Relaxed structures: amorphous Si65Al21Zr14 oxynitride with 51% N

A learned potential made each cell by melting and quenching, and DFT then relaxed it at 0 K.

A cell of the glass, with its volume free (Al8N30O29Si25Zr6), relaxed in r2SCAN+rVV10:
98
Lattice="10.4983 0 0 0 10.4983 0 0 0 10.4983" pbc="T T T"
N 7.583 2.449 0.022
N 6.003 4.858 0.176
N 8.644 10.2 0.199
Si 10.084 0.669 0.416
N 10.235 7.644 0.456
Si 8.821 8.451 0.542
N 1.072 10.243 0.522
O 4.835 7.293 0.718
Al 1.344 8.348 0.747
N 5.082 1.765 0.754
Si 4.52 0.145 0.88
O 5.942 9.678 0.944
N 8.727 4.796 1.122
Zr 0.151 3.675 1.333
Si 6.602 2.241 1.449
Al 6.454 7.725 1.366
Si 7.423 10.221 1.495
O 2.068 2.772 1.633
Si 5.576 4.867 1.826
O 2.295 7.417 1.819
N 10.125 1.567 1.871
Si 3.792 6.934 2.045
N 3.454 10.183 2.028
N 7.975 8.694 2.078
N 3.988 5.234 2.242
Zr 1.808 0.923 2.375
N 7.315 1.041 2.451
N 6.596 3.649 2.475
Si 7.884 4.841 2.645
N 6.634 6.169 2.657
O 0.835 4.843 2.91
Zr 2.768 3.887 3.293
N 4.596 7.827 3.282
Al 8.956 1.176 3.363
O 9.628 7.34 3.609
O 3.956 2.299 3.676
Si 8.599 8.56 3.712
Al 3.88 9.523 3.653
O 8.889 4.751 3.912
Al 10.327 5.836 4.038
Si 5.944 7.059 4.041
O 1.346 2.039 4.127
N 9.299 10.041 4.18
O 2.212 10.145 4.226
N 7.082 8.254 4.526
N 5.146 10.481 4.618
O 8.951 2.189 4.774
O 2.711 5.007 4.909
Si 4.504 1.503 4.994
Si 1.775 0.897 5.217
O 5.421 6.293 5.389
Si 6.307 9.532 5.437
O 5.537 2.487 5.74
N 0.378 6.032 5.864
Si 9.313 10.153 5.941
O 3.139 1.349 5.975
O 0.461 0.522 6.107
O 7.584 10.283 6.093
Zr 9.079 3.479 6.151
Si 2.109 5.744 6.185
O 7.7 5.024 6.274
O 10.009 8.687 6.328
O 5.328 8.699 6.484
Si 4.875 7.154 6.677
N 3.154 7.01 6.811
Si 10.148 7.227 6.958
O 7.578 2.595 7.327
Si 5.917 2.788 7.269
N 0.181 2.812 7.374
O 2.268 4.589 7.418
O 9.255 0.363 7.578
O 5.115 4.205 7.65
Si 7.515 5.726 7.685
Si 0.178 1.177 7.845
N 8.611 7.104 7.813
N 6.054 6.783 8.106
O 1.472 0.253 8.313
O 0.665 6.939 8.261
Si 3.655 4.4 8.432
N 5.594 1.677 8.471
Al 1.303 3.524 8.647
Al 2.452 7.084 8.556
O 6.994 9.555 8.584
Si 7.299 8.004 8.655
Zr 7.579 1.009 8.837
N 8.125 4.798 8.935
N 3.114 2.952 9.121
N 3.516 5.824 9.304
O 10.195 1.554 9.541
Si 4.325 1.838 9.592
O 2.295 8.493 9.648
Si 2.169 10.163 9.629
Zr 9.714 5.986 9.767
Al 5.176 6.203 9.782
N 3.708 0.243 9.86
N 0.556 4.48 10.029
N 7.553 7.553 10.3
Si 7.56 4.146 10.373

A cell of the glass, with its volume free (Al8N30O29Si26Zr5), relaxed in r2SCAN+rVV10:
98
Lattice="10.3701 0 0 0 10.3701 0 0 0 10.3701" pbc="T T T"
N 9.495 6.479 0.026
O 3.473 3.599 0.19
Si 0.742 5.949 0.39
N 7.368 4.743 0.467
O 1.442 1.993 0.657
N 5.37 9.295 0.68
Si 7.009 8.853 0.783
Si 10.347 2.862 0.976
Si 8.242 6.044 1.116
Si 6.567 3.327 1.262
O 3.786 5.901 1.281
O 7.917 10.118 1.29
N 0.414 4.508 1.387
Si 1.98 8.49 1.447
O 1.207 7.067 1.512
N 7.374 7.461 1.715
O 0.93 9.664 1.711
N 9.849 1.695 2.092
Al 1.106 0.894 2.242
O 4.254 0.902 2.169
Si 4.664 9.666 2.187
Si 8.352 0.939 2.357
N 7.222 2.19 2.388
N 5.616 4.073 2.452
Si 4.16 4.919 2.491
N 3.277 8.64 2.549
N 8.893 5.865 2.724
N 3.087 3.629 3.009
Si 0.016 5.171 2.979
Si 3.661 1.996 3.261
Si 7.787 7.016 3.337
N 5.485 8.969 3.563
N 2.119 1.358 3.725
N 4.175 6.09 3.744
Si 4.186 7.787 3.725
O 8.368 0.068 3.807
Al 6.282 3.016 3.791
O 10.248 3.821 3.939
O 1.098 5.962 3.944
O 6.734 6.301 4.304
N 4.817 2.127 4.531
O 8.264 8.161 4.504
Zr 1.848 3.588 4.629
N 0.879 9.039 4.706
Al 6.803 9.429 4.71
Al 9.515 9.433 4.822
Al 1.482 7.343 5.041
Al 9.2 3.782 5.4
Si 4.012 5.833 5.413
Zr 2.068 0.165 5.494
O 9.305 1.949 5.476
N 7.188 3.348 5.502
O 9.004 5.599 5.542
N 3.527 7.621 5.489
O 2.781 4.881 5.811
N 6.721 0.557 5.886
Si 5.064 1.252 5.956
Si 7.836 1.833 6.087
N 4.048 10.264 6.063
O 1.834 2.184 6.203
N 5.324 5.327 6.314
Zr 7.119 6.447 6.264
N 6.216 8.395 6.428
Si 4.468 8.675 6.621
O 0.92 6.811 6.674
O 9.19 9.717 6.652
Si 5.988 3.848 6.759
N 0.015 4.099 6.908
Si 9.983 5.794 6.895
N 5.155 2.426 7.296
O 1.442 9.672 7.39
Si 0.968 2.785 7.48
N 8.775 6.718 7.719
Zr 7.278 9.759 7.748
O 7.887 1.888 7.755
O 7.047 4.446 7.921
N 0.15 1.406 8.039
Si 10.298 10.042 7.952
N 3.97 8.417 8.201
Zr 2.046 7.802 8.447
O 5.872 0.271 8.734
O 1.93 3.178 8.697
Si 9.097 1.708 8.856
O 10.317 8.57 8.901
Si 5.17 1.785 8.963
O 8.867 0.091 9.089
O 5.076 5.388 9.245
Si 9.045 7.507 9.164
N 3.68 1.115 9.498
Si 6.386 4.484 9.453
N 1.873 6.02 9.498
O 7.608 8.335 9.58
Al 4.151 9.627 9.641
Si 2.668 2.393 9.934
N 6.081 2.832 9.981
O 9.336 2.786 10.03
Al 3.53 5.275 10.07
O 2.583 8.797 10.297

A cell of the glass, with its volume free (Al9N31O29Si26Zr5), relaxed in r2SCAN+rVV10:
100
Lattice="10.5789 0 0 0 10.5789 0 0 0 10.5789" pbc="T T T"
N 7.466 1.119 0.036
Si 0.8 2.367 0.041
O 8.593 3.535 0.045
Si 8.959 0.303 0.119
Al 5.851 5.029 0.274
O 10.239 1.339 0.635
O 4.546 1.016 0.724
Si 3.613 7 0.764
N 5.348 6.726 0.854
Si 6.288 8.177 0.867
Si 7.61 2.554 0.97
O 7.876 7.813 1
Si 4.649 2.644 1.117
N 6.159 3.38 1.132
N 1.119 3.572 1.199
Si 2.761 4.207 1.283
Al 1.603 9.131 1.327
N 0.109 8.088 1.441
O 8.928 10.154 1.595
N 2.855 5.795 1.73
O 3.153 8.259 1.745
Si 9.084 8.537 1.834
O 5.981 9.257 2.081
N 3.551 3.048 2.324
N 1.414 10.505 2.511
N 8.22 2.225 2.611
Al 0.603 4.43 2.76
O 10.238 5.805 2.771
Zr 10.535 1.323 2.935
Si 0.079 7.332 3.004
O 4.046 0.179 3.391
N 9.158 8.115 3.509
Si 5.277 9.664 3.483
Zr 3.296 6.828 3.604
Si 2.467 0.127 3.793
O 7.619 4.85 3.816
Si 2.907 3.021 3.906
Si 8.476 3.475 3.887
Si 7.791 1.12 3.999
N 10.159 3.482 4.027
N 1.428 7.536 3.973
N 2.054 4.513 4.117
O 4.643 8.31 4.087
N 6.514 0.027 4.331
N 9.347 0.459 4.331
N 1.836 1.696 4.316
O 5.02 5.451 4.297
Si 6.555 5.518 4.847
N 7.691 2.52 5.091
O 4 2.954 5.105
O 2.382 9.761 5.147
O 7.003 6.984 5.218
Al 0.549 4.595 5.288
Zr 8.489 8.245 5.436
O 3.098 6.509 5.755
Si 9.575 0.115 6.007
Zr 3.981 4.758 5.969
Zr 1.366 7.838 6.016
Si 6.42 0.125 6.123
Al 1.491 1.772 6.167
N 0.065 6.118 6.201
N 10.295 9.173 6.331
N 6.363 4.656 6.419
Al 3.461 9.847 6.536
O 5.162 9.776 6.45
Si 7.003 2.964 6.587
N 7.992 10.2 6.559
O 10.542 1.198 6.69
O 1.097 3.52 6.716
N 5.896 1.663 6.836
O 2.996 1.007 6.863
Si 4.388 1.581 7.631
O 8.715 7.418 7.617
N 2.865 8.527 7.581
Si 10.065 6.465 7.785
O 5.907 7.284 7.773
O 3.824 3.094 7.888
O 8.003 3.061 7.89
Si 6.081 5.682 7.91
N 4.338 5.454 8.054
Al 9.654 8.912 8.136
Al 4.192 7.353 8.221
Si 0.566 3.948 8.269
N 9.777 4.937 8.532
N 0.482 7.694 8.546
O 1.907 4.619 8.894
N 4.455 0.57 8.956
Si 3.498 4.307 8.951
O 0.25 2.621 9.115
Si 8.316 4.148 9.107
Si 2.014 8.303 9.093
N 6.879 5.062 9.274
O 9.361 10.002 9.448
N 3.145 7.205 9.76
Si 3.18 0.438 10.093
Al 5.89 0.258 10.155
O 6 9.117 10.157
N 2.107 9.711 10.157
O 2.272 1.756 10.312
N 3.962 3.952 10.559

A cell of the glass, with its volume free (Al8N30O29Si25Zr6), relaxed in r2SCAN+rVV10:
98
Lattice="10.5672 0 0 0 10.5672 0 0 0 10.5672" pbc="T T T"
N 9.483 6.394 0.099
Si 0.629 6.691 0.093
N 3.594 9.587 0.175
Zr 5.235 8.092 0.314
O 5.37 0.982 0.75
O 8.503 2.035 0.706
O 2.739 4.239 0.656
O 5.328 3.682 0.879
Si 4.213 4.859 0.979
O 2.01 1.286 1.065
N 10.207 10.464 1.062
O 10.321 4.069 1.155
Si 8.149 6.576 1.189
N 1.242 6.396 1.648
Si 9.063 0.939 1.806
O 6.329 8.59 1.908
O 7.239 5.493 1.997
Si 0.866 0.639 2.07
Si 0.558 4.921 2.222
Zr 3.814 10.392 2.159
N 8.667 7.668 2.449
N 3.693 8.238 2.587
N 7.926 0.113 2.705
O 4.323 5.052 2.676
N 10.272 1.676 2.822
Si 7.605 8.976 2.824
Al 1.999 7.542 2.922
O 1.716 4.071 3.025
N 1.86 10.356 3.119
O 10.049 5.422 3.36
Al 6.157 5.453 3.372
Si 2.955 4.83 3.709
Si 9.642 6.952 3.667
N 5.174 9.937 3.783
O 0.381 7.971 3.919
Si 4.712 8.304 3.982
O 2.584 6.343 4.125
O 6.672 4.163 4.419
Si 7.968 0.201 4.451
Si 10.25 1.894 4.545
N 5.778 6.936 4.478
N 3.634 1.302 4.572
N 7.705 9.102 4.591
Si 2.058 0.412 4.697
O 9.072 3.012 4.926
Si 5.14 0.553 4.955
N 6.789 1.409 4.974
N 9.546 0.405 5.109
N 1.294 1.971 5.086
Si 7.454 3.006 5.155
N 3.466 4.161 5.158
N 8.953 6.882 5.251
Si 2.881 2.61 5.47
O 3.968 8.287 5.489
Al 7.216 7.667 5.62
Zr 10.221 9.093 5.648
N 1.531 9.775 5.821
Zr 4.01 6.152 6.009
O 5.217 0.188 6.518
Si 9.562 5.956 6.53
O 0.387 5.101 6.657
Al 2.757 8.708 6.699
O 7.179 3.081 6.838
O 3.259 2.16 6.978
N 2.414 6.923 7.002
Al 6.434 1.296 7.178
O 7.519 8.303 7.323
N 8.329 5.482 7.535
O 5.287 6.147 7.467
O 10.303 7.236 7.518
O 7.793 0.405 7.718
Si 1.139 6.197 7.715
Si 7.664 4.085 8.113
O 3.148 9.218 8.288
Si 3.952 2.497 8.381
Si 7.479 9.601 8.493
N 5.507 1.824 8.701
N 3.522 4.091 8.73
Al 4.906 5.329 8.949
Zr 8.488 7.114 9.005
O 8.568 3.216 9.134
O 6.399 4.341 9.106
N 1.246 5.676 9.348
N 8.949 9.163 9.324
N 1.077 0.007 9.38
N 6.058 9.442 9.401
O 3.257 1.431 9.452
N 0.963 2.889 9.618
Si 2.286 9.304 9.649
Al 4.794 0.198 9.739
Si 2.085 4.216 9.701
Si 1.698 1.434 9.983
Si 10.377 9.631 10.111
N 0.958 8.291 10.17
Al 9.821 3.14 10.366
Zr 6.483 2.473 10.513
O 7.136 7.063 10.511
N 4.532 6.171 10.55

A cell of the glass, with its volume free (Al8N30O29Si25Zr6), relaxed in r2SCAN+rVV10:
98
Lattice="10.42 0 0 0 10.42 0 0 0 10.42" pbc="T T T"
Zr 2.002 4.975 0.129
Si 1.814 1.969 0.467
Al 4.872 2.014 0.647
Si 7.729 3.448 0.595
O 3.877 3.655 0.57
O 3.224 1.196 0.99
O 6.147 3.46 1.07
O 6.052 5.892 1.065
Al 2.41 9.975 1.088
N 0.765 0.786 1.221
N 1.206 3.389 1.176
O 3.602 5.92 1.168
N 1.005 6.511 1.246
N 8.456 0.169 1.388
Si 4.84 4.718 1.406
O 8.805 6.904 1.646
N 6.432 8.778 1.681
O 5.831 1.002 1.769
O 8.682 3.119 1.938
Si 9.983 10.329 2.027
Al 2.652 7.035 2.141
Al 0.059 2.529 2.288
Si 10.279 7.173 2.345
Si 6.909 10.325 2.254
N 2.962 8.824 2.38
O 10.397 8.819 2.392
Zr 6.862 7.089 2.773
O 4.867 4.574 3.047
N 9.987 0.83 3.536
O 4.999 7.073 3.622
Al 8.508 3.654 3.674
O 7.904 5.248 3.667
O 2.718 6.062 3.724
O 10.293 3.491 3.775
N 10.385 6.505 3.874
N 7.341 10.275 3.927
Si 4.318 5.678 4.143
Zr 3.537 9.345 4.199
O 3.596 0.876 4.279
Si 8.428 0.981 4.514
Zr 1.123 4.89 4.643
Si 8.892 6.232 4.638
N 7.855 7.526 4.552
N 7.787 2.501 4.84
Si 0.249 0.027 4.918
N 2.766 3.475 5.03
N 1.538 9.442 5.093
Al 7.169 8.984 5.318
O 5.328 9.054 5.318
Si 3.611 2.05 5.415
O 9.456 5.137 5.789
N 4.554 5.35 5.775
N 9.376 0.439 5.878
O 5.194 2.341 5.863
Si 6.769 2.578 6.229
Si 3.212 4.492 6.369
N 1.788 5.386 6.532
Si 1.731 8.995 6.758
N 2.872 1.607 6.922
O 7.015 4.09 6.919
Si 4.94 8.605 6.876
N 3.283 8.435 7.114
N 7.943 9.08 7.088
Al 5.744 5.459 7.169
N 6.002 7.311 7.179
O 0.803 7.724 7.282
Si 8.6 0.189 7.429
N 7.244 1.341 7.376
O 0.057 2.689 7.381
O 5.192 10.005 7.641
N 0.987 10.292 7.6
Si 1.292 1.6 7.701
Zr 9.251 4.365 7.698
O 3.681 3.924 7.844
Si 1.377 6.292 7.873
O 8.526 6.383 7.904
Si 7.491 7.677 7.911
Si 3.555 2.345 8.35
Si 5.988 0.701 8.461
N 0.348 5.333 8.913
O 5.599 5.3 8.926
N 9.433 0.335 8.996
O 2.587 6.558 8.979
Al 3.185 8.258 9.097
Si 0.425 9.67 9.126
N 4.926 1.808 9.169
N 2.022 2.171 9.201
O 9.986 8.343 9.526
N 7.226 7.491 9.685
N 6.78 10.239 9.708
Si 6.684 5.841 9.936
N 1.934 9.35 9.888
O 7.979 2.199 10.046
O 4.678 8.447 9.957
N 8.08 4.811 10.052
Zr 9.448 6.596 10.073
Si 8.227 0.589 10.178
Si 6.198 8.755 10.398

A cell of the glass, with its volume free (Al8N30O29Si26Zr5), relaxed in r2SCAN+rVV10:
98
Lattice="10.4316 0 0 0 10.4316 0 0 0 10.4316" pbc="T T T"
O 8.78 7.514 0.033
O 8.336 5.009 0.132
N 10.041 0.141 0.333
Al 4.781 2.714 0.496
N 0.392 5.743 0.494
O 4.034 8.15 0.604
O 8.572 2.458 1.028
N 6.077 3.904 0.984
Si 9.123 6.193 0.975
Al 2.158 1.713 1.091
Zr 5.746 7.514 1.318
O 6.335 9.669 1.317
N 1.186 3.462 1.427
O 3.689 2.196 1.816
Si 1.317 5.135 1.851
Si 10.251 0.126 2.075
O 2.834 5.733 2.112
N 1.176 1.046 2.494
Si 7.883 2.15 2.47
O 10.375 9.001 2.514
Si 6.152 4.511 2.567
N 8.82 6.432 2.618
N 6.27 1.54 2.662
Si 5.943 10.347 2.822
N 8.878 0.769 2.9
N 5.822 6.173 2.885
Si 0.973 2.63 3.087
O 4.409 9.739 3.092
N 7.504 3.669 3.353
N 0.762 5.815 3.421
Al 3.725 2.616 3.544
O 9.981 3.091 3.632
O 5.036 3.855 3.637
Si 2.414 6.259 3.644
O 2.421 7.922 3.69
Zr 9.968 7.668 3.834
N 6.952 9.551 3.935
N 2.141 3.206 4.139
Zr 9.13 4.715 4.279
Si 3.541 8.947 4.267
Si 8.338 0.07 4.351
Al 6.128 2.491 4.411
Al 5.108 6.087 4.635
O 3.389 5.689 4.785
O 4.749 7.908 4.846
N 4.52 1.766 4.928
O 7.62 1.484 5.046
N 9.386 9.626 5.309
Al 6.045 8.959 5.355
N 3.112 9.892 5.583
N 9.107 6.52 5.732
Si 4.212 0.681 6.116
O 8.813 3.762 6.051
N 6.237 5.602 6.068
Zr 2.238 3.742 6.154
O 1.03 5.299 6.173
Si 7.997 2.441 6.383
O 6.394 2.975 6.47
Si 7.547 6.599 6.547
N 0.89 8.089 6.46
O 7.025 8.162 6.477
O 5.67 10.307 6.465
O 0.874 2.401 6.716
Si 0.169 6.537 6.726
Si 10.102 9.289 6.81
Al 2.244 9.262 7.075
Si 5.69 4.361 7.199
N 8.709 1.265 7.335
N 3.989 4.384 7.379
O 3.646 1.248 7.558
Si 10.367 1.629 7.762
Zr 7.388 9.999 7.77
N 0.67 10.395 7.873
N 9.001 8.842 8.063
O 7.741 6.452 8.16
N 10.319 6.456 8.43
N 3.485 9.241 8.496
O 1.647 4.161 8.737
O 6.434 4.242 8.68
Si 8.909 7.35 8.84
Si 3.183 4.73 8.88
Si 3.618 0.468 9.043
N 10.037 2.427 9.264
N 2.759 6.414 9.26
O 6.314 9.199 9.256
Si 1.084 6.741 9.611
Si 3.119 8.076 9.693
Si 0.907 10.057 9.703
O 7.619 0.79 9.771
N 2.211 0.737 9.996
N 4.952 1.055 9.993
Al 0.507 3.824 10.036
N 1.386 8.407 9.976
O 3.782 3.831 10.057
Si 6.738 4.834 10.17
Si 6.224 0.019 10.276
Si 9.067 1.474 10.273
O 6.106 6.341 10.301
